Relaxed structures: Pm-3m Ca3SnO(110) on P3221 SiO2(01-11)

2 cells of Ca3SnO(110) on 2 of SiO2(01-11), with [001] along [2-1-10]; the film is strained by +1.4% and +0.6% in the plane and −0.3% along its normal. The learned potential PET-MAD placed the film on the substrate, for up to three pairs of terminations. DFT then relaxed up to 6 Å on each side of the interface, with the rest of the substrate held and the rest of the film rigid, and the same atoms of each slab alone.

The interface (42 Ca, 86 O, 36 Si and 14 Sn atoms), relaxed in r2SCAN+rVV10:
178
Lattice="4.874 0 0 0 13.6808 0 0 0 56" pbc="T T F"
O 3.545 5.478 6.545
O 1.108 12.318 6.545
O 1.809 3.472 7.344
O 4.245 10.313 7.344
Si 2.731 4.816 7.659
Si 0.294 11.656 7.659
O 4.761 1.616 7.809
O 2.324 8.456 7.809
Si 1.31 2.265 8.229
Si 3.747 9.106 8.229
O 2.303 0.99 8.358
O 1.646 5.864 8.448
O 4.74 7.83 8.358
O 4.083 12.705 8.448
Si 3.807 0.562 8.514
Si 1.37 7.403 8.514
O 3.58 4.306 9.017
O 1.143 11.146 9.017
O 1.1 2.708 9.79
O 3.537 9.549 9.79
O 4.152 0.84 10.46
Si 3.594 4.703 10.548
O 1.715 7.68 10.46
Si 1.157 11.543 10.548
O 4.586 5.973 10.832
O 2.149 12.813 10.832
Si 0.173 2.236 10.982
Si 2.61 9.077 10.982
O 2.179 5.136 11.183
O 4.616 11.976 11.183
O 4.017 3.386 11.411
Si 1.16 6.329 11.402
O 1.58 10.226 11.411
Si 3.597 13.17 11.402
O 1.107 1.922 12.238
O 3.544 8.762 12.238
O 1.107 6.646 12.978
O 3.544 13.487 12.978
Si 1.132 2.183 13.833
Si 3.569 9.024 13.833
O 4.112 5.115 13.981
O 1.675 11.955 13.981
O 2.092 3.444 14.153
O 4.529 10.285 14.153
Si 0.173 6.402 14.268
Si 2.61 13.242 14.268
O 4.529 2.519 14.383
O 2.092 9.36 14.383
O 1.675 0.849 14.556
O 4.112 7.689 14.556
Si 3.569 3.78 14.704
Si 1.132 10.621 14.704
O 1.107 6.158 15.559
O 3.544 12.998 15.559
O 3.544 4.042 16.299
O 1.107 10.882 16.299
Si 1.132 6.419 17.154
Si 3.569 13.259 17.154
O 1.675 2.51 17.303
O 4.112 9.351 17.303
O 4.529 0.84 17.475
O 2.092 7.68 17.475
Si 2.61 3.797 17.59
Si 0.173 10.638 17.59
O 4.529 6.755 17.705
O 2.092 13.595 17.705
O 1.675 5.085 17.877
O 4.112 11.925 17.877
Si 1.132 1.176 18.026
Si 3.569 8.016 18.026
O 3.544 3.553 18.881
O 1.107 10.393 18.881
O 1.107 1.437 19.621
O 3.544 8.277 19.621
Si 3.689 3.971 20.427
Si 1.222 10.751 20.458
O 4.689 5.24 20.6
O 2.193 12.027 20.687
O 4.136 0.05 20.87
Si 0.223 1.339 20.96
O 2.233 4.304 20.997
Si 2.8 8.19 21.052
O 4.642 11.121 21.054
O 4.24 2.679 21.211
O 1.848 6.887 21.179
O 1.848 9.485 21.232
Si 1.19 5.439 21.446
Si 3.606 12.311 21.417
O 1.211 1.23 22.225
O 3.986 8.178 22.175
O 0.859 5.143 22.986
O 3.435 12.359 23.022
Si 1.25 1.463 23.808
Si 3.9 8.185 23.792
O 2.412 8.662 24.126
O 2.297 2.617 24.181
O 1.638 0.014 24.443
O 4.13 6.685 24.369
Si 2.618 12.367 24.417
Si 0.298 5.392 24.469
O 1.587 11.119 24.528
O 4.692 1.716 24.555
O 0.026 9.089 24.713
O 4.18 4.221 24.997
Si 1.561 9.608 25.16
Si 3.544 2.747 25.259
O 1.386 5.796 25.541
O 3.501 12.44 25.722
Ca 0.222 0.142 26.333
Ca 0.03 7.387 26.541
Ca 2.448 5.372 27.461
Sn 2.756 2.047 27.707
Sn 2.367 8.984 27.739
Ca 2.722 12.243 27.84
O 4.796 5.704 28.035
O 0.342 12.479 28.107
Ca 0.1 3.882 29.33
Ca 0.184 10.686 29.425
Ca 0.239 0.42 29.61
Ca 0.095 7.184 29.667
O 0.194 2.231 31.189
Ca 2.617 2.276 31.205
Sn 2.546 5.634 31.223
O 0.115 9.056 31.217
Ca 2.569 9.089 31.233
Sn 2.638 12.48 31.243
Ca 0.156 0.534 32.901
Ca 0.156 3.954 32.901
Ca 0.156 7.374 32.901
Ca 0.156 10.794 32.901
Sn 2.593 2.244 34.596
O 0.156 5.664 34.596
Ca 2.593 5.664 34.596
Sn 2.593 9.084 34.596
O 0.156 12.504 34.596
Ca 2.593 12.504 34.596
Ca 0.156 0.534 36.291
Ca 0.156 3.954 36.291
Ca 0.156 7.374 36.291
Ca 0.156 10.794 36.291
O 0.156 2.244 37.986
Ca 2.593 2.244 37.986
Sn 2.593 5.664 37.986
O 0.156 9.084 37.986
Ca 2.593 9.084 37.986
Sn 2.593 12.504 37.986
Ca 0.156 0.534 39.68
Ca 0.156 3.954 39.68
Ca 0.156 7.374 39.68
Ca 0.156 10.794 39.68
Sn 2.593 2.244 41.375
O 0.156 5.664 41.375
Ca 2.593 5.664 41.375
Sn 2.593 9.084 41.375
O 0.156 12.504 41.375
Ca 2.593 12.504 41.375
Ca 0.156 0.534 43.07
Ca 0.156 3.954 43.07
Ca 0.156 7.374 43.07
Ca 0.156 10.794 43.07
O 0.152 2.249 44.72
Ca 2.592 2.283 44.75
Sn 2.59 5.632 44.734
O 0.152 9.09 44.72
Ca 2.592 9.124 44.75
Sn 2.59 12.472 44.734
Ca 0.155 0.457 46.298
Ca 0.155 7.297 46.298
Ca 0.157 3.869 46.661
Ca 0.157 10.709 46.661
Sn 2.59 2.171 48.081
Ca 2.591 5.592 48.147
O 0.147 5.877 48.121
Sn 2.59 9.012 48.081
Ca 2.591 12.432 48.147
O 0.147 12.718 48.121
Ca 0.151 0.876 49.468
Ca 0.151 7.716 49.468

The strained slab of Pm-3m Ca3SnO(110) alone (42 Ca, 14 O and 14 Sn atoms), relaxed in r2SCAN+rVV10:
70
Lattice="4.874 0 0 0 13.6808 0 0 0 36" pbc="T T F"
Ca 0.172 0.833 6.527
Ca 0.172 7.674 6.527
Sn 2.61 2.142 7.9
Ca 2.611 5.563 7.86
O 0.172 5.846 7.884
Sn 2.61 8.982 7.9
Ca 2.611 12.403 7.861
O 0.172 12.687 7.884
Ca 0.174 3.847 9.328
Ca 0.173 10.687 9.33
Ca 0.175 0.418 9.687
Ca 0.175 7.259 9.687
Ca 2.613 2.24 11.238
Sn 2.612 5.586 11.229
Ca 2.612 9.079 11.238
Sn 2.612 12.427 11.229
O 0.175 2.208 11.253
O 0.176 9.048 11.252
Ca 0.177 0.502 12.916
Ca 0.177 3.922 12.916
Ca 0.177 7.342 12.916
Ca 0.177 10.762 12.916
Sn 2.614 2.212 14.61
O 0.177 5.632 14.61
Ca 2.614 5.632 14.61
Sn 2.614 9.052 14.61
O 0.177 12.472 14.61
Ca 2.614 12.472 14.61
Ca 0.177 0.502 16.305
Ca 0.177 3.922 16.305
Ca 0.177 7.342 16.305
Ca 0.177 10.762 16.305
O 0.177 2.212 18
Ca 2.614 2.212 18
Sn 2.614 5.632 18
O 0.177 9.052 18
Ca 2.614 9.052 18
Sn 2.614 12.472 18
Ca 0.177 0.502 19.695
Ca 0.177 3.922 19.695
Ca 0.177 7.342 19.695
Ca 0.177 10.762 19.695
Sn 2.614 2.212 21.389
O 0.177 5.632 21.389
Ca 2.614 5.632 21.389
Sn 2.614 9.052 21.389
O 0.177 12.472 21.389
Ca 2.614 12.472 21.389
Ca 0.177 0.502 23.084
Ca 0.177 3.922 23.084
Ca 0.177 7.342 23.084
Ca 0.177 10.762 23.084
O 0.173 2.217 24.734
Sn 2.611 5.6 24.748
O 0.173 9.058 24.734
Sn 2.611 12.44 24.748
Ca 2.613 2.251 24.764
Ca 2.613 9.091 24.764
Ca 0.176 0.424 26.312
Ca 0.176 7.265 26.312
Ca 0.178 3.837 26.675
Ca 0.178 10.677 26.675
Sn 2.611 2.139 28.095
O 0.168 5.845 28.135
Sn 2.611 8.979 28.095
O 0.168 12.686 28.135
Ca 2.612 5.56 28.161
Ca 2.612 12.4 28.161
Ca 0.172 0.844 29.483
Ca 0.172 7.684 29.483
